Relaxed structures from a DFT study of the step Ge-H* + SiMe3(NMe2) → Ge-NMe2* + SiHMe3 on Ge(100)-(2×1), with one H on each dimer atom

They can include metastable forms, forms that only their symmetry keeps from distorting, and reference structures, such as a clean host or a free molecule. Many lattices were held, and may come from another functional. Learned potentials proposed many of the starting structures, and made any amorphous part.

A slab (2 C, 56 Ge, 29 H and 1 N atoms), relaxed in r2SCAN+rVV10 with the first 32 atoms held:
88
Lattice="11.3135 0 0 0 11.3135 0 0 0 23" pbc="T T F"
H 3.677 0.848 4.757
H 9.331 0.846 4.75
H 4.808 1.98 4.757
H 10.467 1.982 4.75
H 0.846 3.674 4.75
H 6.505 3.677 4.757
H 1.982 4.811 4.75
H 7.637 4.808 4.757
H 3.674 6.503 4.75
H 9.334 6.505 4.757
H 4.811 7.639 4.75
H 10.465 7.637 4.757
H 0.848 9.334 4.757
H 6.503 9.331 4.75
H 1.98 10.465 4.757
H 7.639 10.467 4.75
Ge 2.828 0 5.687
Ge 8.485 0 5.687
Ge 0 2.828 5.687
Ge 5.657 2.828 5.687
Ge 2.828 5.657 5.687
Ge 8.485 5.657 5.687
Ge 0 8.485 5.687
Ge 5.657 8.485 5.687
Ge 1.414 1.414 7.102
Ge 7.071 1.414 7.102
Ge 4.243 4.243 7.102
Ge 9.899 4.243 7.102
Ge 1.414 7.071 7.102
Ge 7.071 7.071 7.102
Ge 4.243 9.899 7.102
Ge 9.899 9.899 7.102
Ge 11.291 0.02 8.513
Ge 8.508 2.804 8.509
Ge 2.806 2.852 8.513
Ge 0.023 5.636 8.514
Ge 5.635 5.68 8.513
Ge 2.848 8.465 8.512
Ge 8.463 8.508 8.514
Ge 5.68 11.291 8.513
Ge 4.244 1.415 9.842
Ge 7.071 4.238 9.838
Ge 9.901 7.073 9.845
Ge 1.408 9.895 9.848
Ge 9.894 1.411 10.008
Ge 1.415 4.245 10.012
Ge 4.243 7.075 10.008
Ge 7.073 9.903 10.015
Ge 5.658 2.828 11.211
Ge 8.488 5.649 11.202
Ge 11.303 8.49 11.225
Ge 2.831 11.31 11.204
Ge 8.488 -0.001 11.482
Ge 11.311 2.821 11.464
Ge 2.833 5.662 11.472
Ge 5.658 8.487 11.474
Ge 1.495 1.333 12.755
Ge 6.987 1.494 12.776
Ge 4.326 4.169 12.767
Ge 9.816 4.307 12.761
Ge 7.146 6.976 12.757
Ge 1.339 7.152 12.77
Ge 9.962 9.815 12.801
Ge 4.161 9.981 12.774
Ge 5.109 0.544 14.031
Ge 3.345 2.311 14.018
Ge 7.952 3.359 14.038
Ge 6.185 5.128 14.039
Ge 10.813 6.145 14.027
Ge 9.022 7.884 14.039
Ge 2.295 9.018 14.038
Ge 0.532 10.792 14.027
H 6.544 8.826 15.187
H 5.46 0.182 15.494
H 2.961 2.686 15.469
H 8.341 2.979 15.487
H 5.8 5.517 15.484
H 11.192 5.748 15.474
H 2.678 8.639 15.489
H 0.183 11.204 15.477
H 7.62 10.179 15.614
N 8.468 8.219 15.784
C 7.346 9.137 15.866
H 10.37 7.901 16.623
H 9.881 9.612 16.589
C 9.519 8.579 16.724
H 6.94 9.14 16.885
H 9.138 8.492 17.749

A slab (2 C, 56 Ge, 29 H and 1 N atoms), relaxed in rev-vdW-DF2 with the first 32 atoms held:
88
Lattice="11.3135 0 0 0 11.3135 0 0 0 23" pbc="T T F"
H 3.677 0.848 4.757
H 9.331 0.846 4.75
H 4.808 1.98 4.757
H 10.467 1.982 4.75
H 0.846 3.674 4.75
H 6.505 3.677 4.757
H 1.982 4.811 4.75
H 7.637 4.808 4.757
H 3.674 6.503 4.75
H 9.334 6.505 4.757
H 4.811 7.639 4.75
H 10.465 7.637 4.757
H 0.848 9.334 4.757
H 6.503 9.331 4.75
H 1.98 10.465 4.757
H 7.639 10.467 4.75
Ge 2.828 0 5.687
Ge 8.485 0 5.687
Ge 0 2.828 5.687
Ge 5.657 2.828 5.687
Ge 2.828 5.657 5.687
Ge 8.485 5.657 5.687
Ge 0 8.485 5.687
Ge 5.657 8.485 5.687
Ge 1.414 1.414 7.102
Ge 7.071 1.414 7.102
Ge 4.243 4.243 7.102
Ge 9.899 4.243 7.102
Ge 1.414 7.071 7.102
Ge 7.071 7.071 7.102
Ge 4.243 9.899 7.102
Ge 9.899 9.899 7.102
Ge 8.503 2.81 8.548
Ge 11.294 0.017 8.552
Ge 2.807 2.851 8.553
Ge 0.019 5.641 8.553
Ge 5.636 5.68 8.553
Ge 2.844 8.468 8.552
Ge 8.463 8.507 8.556
Ge 5.676 11.295 8.553
Ge 4.242 1.416 9.929
Ge 7.07 4.241 9.925
Ge 9.9 7.076 9.933
Ge 1.407 9.894 9.935
Ge 9.891 1.41 10.071
Ge 1.413 4.247 10.08
Ge 4.245 7.081 10.077
Ge 7.072 9.906 10.085
Ge 5.656 2.831 11.338
Ge 8.487 5.652 11.333
Ge 2.83 11.31 11.333
Ge 11.295 8.497 11.356
Ge 8.489 0 11.586
Ge 11.307 2.821 11.56
Ge 2.833 5.666 11.57
Ge 5.657 8.493 11.582
Ge 1.479 1.341 12.903
Ge 6.992 1.487 12.929
Ge 4.316 4.183 12.917
Ge 9.824 4.299 12.914
Ge 7.139 6.987 12.918
Ge 1.349 7.15 12.918
Ge 4.168 9.979 12.933
Ge 9.942 9.818 12.963
Ge 5.107 0.551 14.227
Ge 3.321 2.333 14.206
Ge 7.962 3.348 14.233
Ge 6.173 5.137 14.236
Ge 10.83 6.133 14.219
Ge 9.017 7.883 14.241
Ge 2.303 9.012 14.233
Ge 0.515 10.804 14.221
H 6.524 8.831 15.373
H 5.472 0.182 15.708
H 2.919 2.727 15.671
H 8.371 2.949 15.695
H 5.765 5.541 15.696
H 11.229 5.719 15.68
H 2.703 8.61 15.698
H 0.148 11.233 15.686
H 7.587 10.19 15.87
N 8.45 8.222 15.994
C 7.316 9.129 16.083
H 10.345 7.865 16.861
H 9.863 9.594 16.863
C 9.489 8.551 16.963
H 6.887 9.096 17.102
H 9.085 8.439 17.987

A slab (2 C, 56 Ge, 29 H and 1 N atoms), relaxed in PBEsol with the first 32 atoms held:
88
Lattice="11.3135 0 0 0 11.3135 0 0 0 23" pbc="T T F"
H 3.677 0.848 4.757
H 9.331 0.846 4.75
H 4.808 1.98 4.757
H 10.467 1.982 4.75
H 0.846 3.674 4.75
H 6.505 3.677 4.757
H 1.982 4.811 4.75
H 7.637 4.808 4.757
H 3.674 6.503 4.75
H 9.334 6.505 4.757
H 4.811 7.639 4.75
H 10.465 7.637 4.757
H 0.848 9.334 4.757
H 6.503 9.331 4.75
H 1.98 10.465 4.757
H 7.639 10.467 4.75
Ge 2.828 0 5.687
Ge 8.485 0 5.687
Ge 0 2.828 5.687
Ge 5.657 2.828 5.687
Ge 2.828 5.657 5.687
Ge 8.485 5.657 5.687
Ge 0 8.485 5.687
Ge 5.657 8.485 5.687
Ge 1.414 1.414 7.102
Ge 7.071 1.414 7.102
Ge 4.243 4.243 7.102
Ge 9.899 4.243 7.102
Ge 1.414 7.071 7.102
Ge 7.071 7.071 7.102
Ge 4.243 9.899 7.102
Ge 9.899 9.899 7.102
Ge 11.291 0.021 8.523
Ge 8.506 2.808 8.521
Ge 2.806 2.851 8.523
Ge 0.023 5.635 8.525
Ge 5.635 5.68 8.524
Ge 2.848 8.464 8.523
Ge 8.463 8.507 8.524
Ge 5.68 11.291 8.523
Ge 4.244 1.415 9.866
Ge 7.071 4.242 9.866
Ge 9.902 7.074 9.869
Ge 1.407 9.895 9.871
Ge 9.896 1.414 10.027
Ge 1.415 4.243 10.033
Ge 4.242 7.074 10.029
Ge 7.074 9.904 10.032
Ge 5.657 2.829 11.248
Ge 8.489 5.654 11.246
Ge 2.829 11.311 11.243
Ge 11.3 8.493 11.263
Ge 8.492 0 11.506
Ge -0.001 2.823 11.499
Ge 2.832 5.659 11.501
Ge 5.658 8.488 11.501
Ge 1.493 1.333 12.805
Ge 6.993 1.492 12.813
Ge 4.323 4.166 12.811
Ge 9.819 4.31 12.81
Ge 7.141 6.983 12.808
Ge 1.341 7.152 12.81
Ge 9.954 9.813 12.844
Ge 4.163 9.979 12.814
Ge 5.117 0.54 14.08
Ge 3.35 2.306 14.074
Ge 7.953 3.357 14.088
Ge 6.184 5.122 14.087
Ge 10.811 6.156 14.081
Ge 9.015 7.89 14.104
Ge 2.296 9.018 14.086
Ge 0.528 10.787 14.077
H 6.534 8.783 15.272
H 2.967 2.685 15.539
H 5.797 5.508 15.548
H 11.196 5.763 15.543
H 0.168 11.185 15.545
H 5.485 0.17 15.552
H 8.339 2.974 15.551
H 2.681 8.634 15.55
H 7.564 10.161 15.78
N 8.478 8.217 15.852
C 7.33 9.088 15.976
H 10.381 7.863 16.682
H 9.896 9.592 16.698
C 9.523 8.547 16.8
H 6.915 9.022 17.001
H 9.139 8.431 17.832
